Relaxed structures: Zn3AsClI2

In Zn3AsClI2, a fraction x of the Zn atoms was replaced by Mg. Every composition used one cell of 7 atoms with 3 of these sites, and the atoms and the lattice relaxed.

Zn3AsClI2 (Pm), relaxed in PBEsol (our DFT code):
{"group": "Pm", "cell": {"a": 6.895, "b": 4.117, "c": 6.93, "beta": 90.04}, "sites": [["As", "1a", 0.6888, 0, 0.1377], ["Cl", "1b", 0.1925, 0.5, 0.0908], ["I", "1a", 0.0686, 0, 0.6294], ["I", "1b", 0.5349, 0.5, 0.64], ["Zn", "1a", 0.0023, 0, 0.9989], ["Zn", "1a", 0.7258, 0, 0.4775], ["Zn", "1b", 0.5484, 0.5, 0.0407]]}

Zn3AsClI2 (Pm), relaxed in LDA (SIESTA):
{"group": "Pm", "cell": {"a": 6.802, "b": 4.091, "c": 6.836, "beta": 90.13}, "sites": [["As", "1a", 0.8654, 0, 0.6863], ["Cl", "1b", 0.8985, 0.5, 0.1887], ["I", "1a", 0.3768, 0, 0.0783], ["I", "1b", 0.363, 0.5, 0.5311], ["Zn", "1a", 0.0004, 0, 0.0041], ["Zn", "1a", 0.5225, 0, 0.7298], ["Zn", "1b", 0.9585, 0.5, 0.5428]]}

MgZn2AsClI2 (Pm), relaxed in PBEsol (our DFT code):
{"group": "Pm", "cell": {"a": 6.926, "b": 4.144, "c": 7.135, "beta": 90.6}, "sites": [["As", "1a", 0.1344, 0, 0.6902], ["Cl", "1b", 0.0997, 0.5, 0.2024], ["I", "1a", 0.619, 0, 0.0454], ["I", "1b", 0.6368, 0.5, 0.5192], ["Mg", "1a", 0.0176, 0, 0.0296], ["Zn", "1a", 0.4755, 0, 0.7054], ["Zn", "1b", 0.0319, 0.5, 0.569]]}

MgZn2AsClI2 (Pm), relaxed in LDA (SIESTA):
{"group": "Pm", "cell": {"a": 6.792, "b": 4.129, "c": 7.026, "beta": 90.84}, "sites": [["As", "1a", 0.1295, 0, 0.6888], ["Cl", "1b", 0.1153, 0.5, 0.2061], ["I", "1a", 0.6122, 0, 0.0569], ["I", "1b", 0.6315, 0.5, 0.5132], ["Mg", "1a", 0.0165, 0, 0.0313], ["Zn", "1a", 0.4757, 0, 0.7072], ["Zn", "1b", 0.0343, 0.5, 0.5577]]}

Mg2ZnAsClI2 (Pm), relaxed in PBEsol (our DFT code):
{"group": "Pm", "cell": {"a": 7.149, "b": 4.172, "c": 7.274, "beta": 91.11}, "sites": [["As", "1a", 0.128, 0, 0.6953], ["Cl", "1b", 0.0916, 0.5, 0.1987], ["I", "1a", 0.6286, 0, 0.049], ["I", "1b", 0.642, 0.5, 0.5032], ["Mg", "1a", 0.0165, 0, 0.0287], ["Mg", "1a", 0.4827, 0, 0.7021], ["Zn", "1b", 0.0256, 0.5, 0.5843]]}

Mg2ZnAsClI2 (Pm), relaxed in LDA (SIESTA):
{"group": "Pm", "cell": {"a": 6.956, "b": 4.156, "c": 7.17, "beta": 91.62}, "sites": [["As", "1a", 0.1218, 0, 0.6944], ["Cl", "1b", 0.1059, 0.5, 0.2123], ["I", "1a", 0.6243, 0, 0.0577], ["I", "1b", 0.6328, 0.5, 0.4929], ["Mg", "1a", 0.0214, 0, 0.0329], ["Mg", "1a", 0.4837, 0, 0.7022], ["Zn", "1b", 0.0251, 0.5, 0.5688]]}

Mg3AsClI2 (Pm), relaxed in PBEsol (our DFT code):
{"group": "Pm", "cell": {"a": 7.177, "b": 4.353, "c": 7.241, "beta": 91.12}, "sites": [["As", "1a", 0.6916, 0, 0.1324], ["Cl", "1b", 0.1929, 0.5, 0.0863], ["I", "1a", 0.0696, 0, 0.6345], ["I", "1b", 0.5273, 0.5, 0.6339], ["Mg", "1a", 0.0169, 0, 0.0113], ["Mg", "1a", 0.72, 0, 0.478], ["Mg", "1b", 0.5428, 0.5, 0.0386]]}

Mg3AsClI2 (Pm), relaxed in TM (VASP):
{"group": "Pm", "cell": {"a": 7.134, "b": 4.344, "c": 7.174, "beta": 91.39}, "sites": [["As", "1a", 0.1276, 0, 0.6915], ["Cl", "1b", 0.0951, 0.5, 0.1931], ["I", "1a", 0.6321, 0, 0.0704], ["I", "1b", 0.6304, 0.5, 0.527], ["Mg", "1a", 0.0143, 0, 0.0187], ["Mg", "1a", 0.477, 0, 0.7197], ["Mg", "1b", 0.0386, 0.5, 0.5408]]}

Mg3AsClI2 (Pm), relaxed in LDA (SIESTA):
{"group": "Pm", "cell": {"a": 6.99, "b": 4.33, "c": 7.182, "beta": 92.32}, "sites": [["As", "1a", 0.1239, 0, 0.6938], ["Cl", "1b", 0.1071, 0.5, 0.1986], ["I", "1a", 0.6316, 0, 0.075], ["I", "1b", 0.6176, 0.5, 0.5101], ["Mg", "1a", 0.0211, 0, 0.0228], ["Mg", "1a", 0.4817, 0, 0.7187], ["Mg", "1b", 0.0321, 0.5, 0.5422]]}
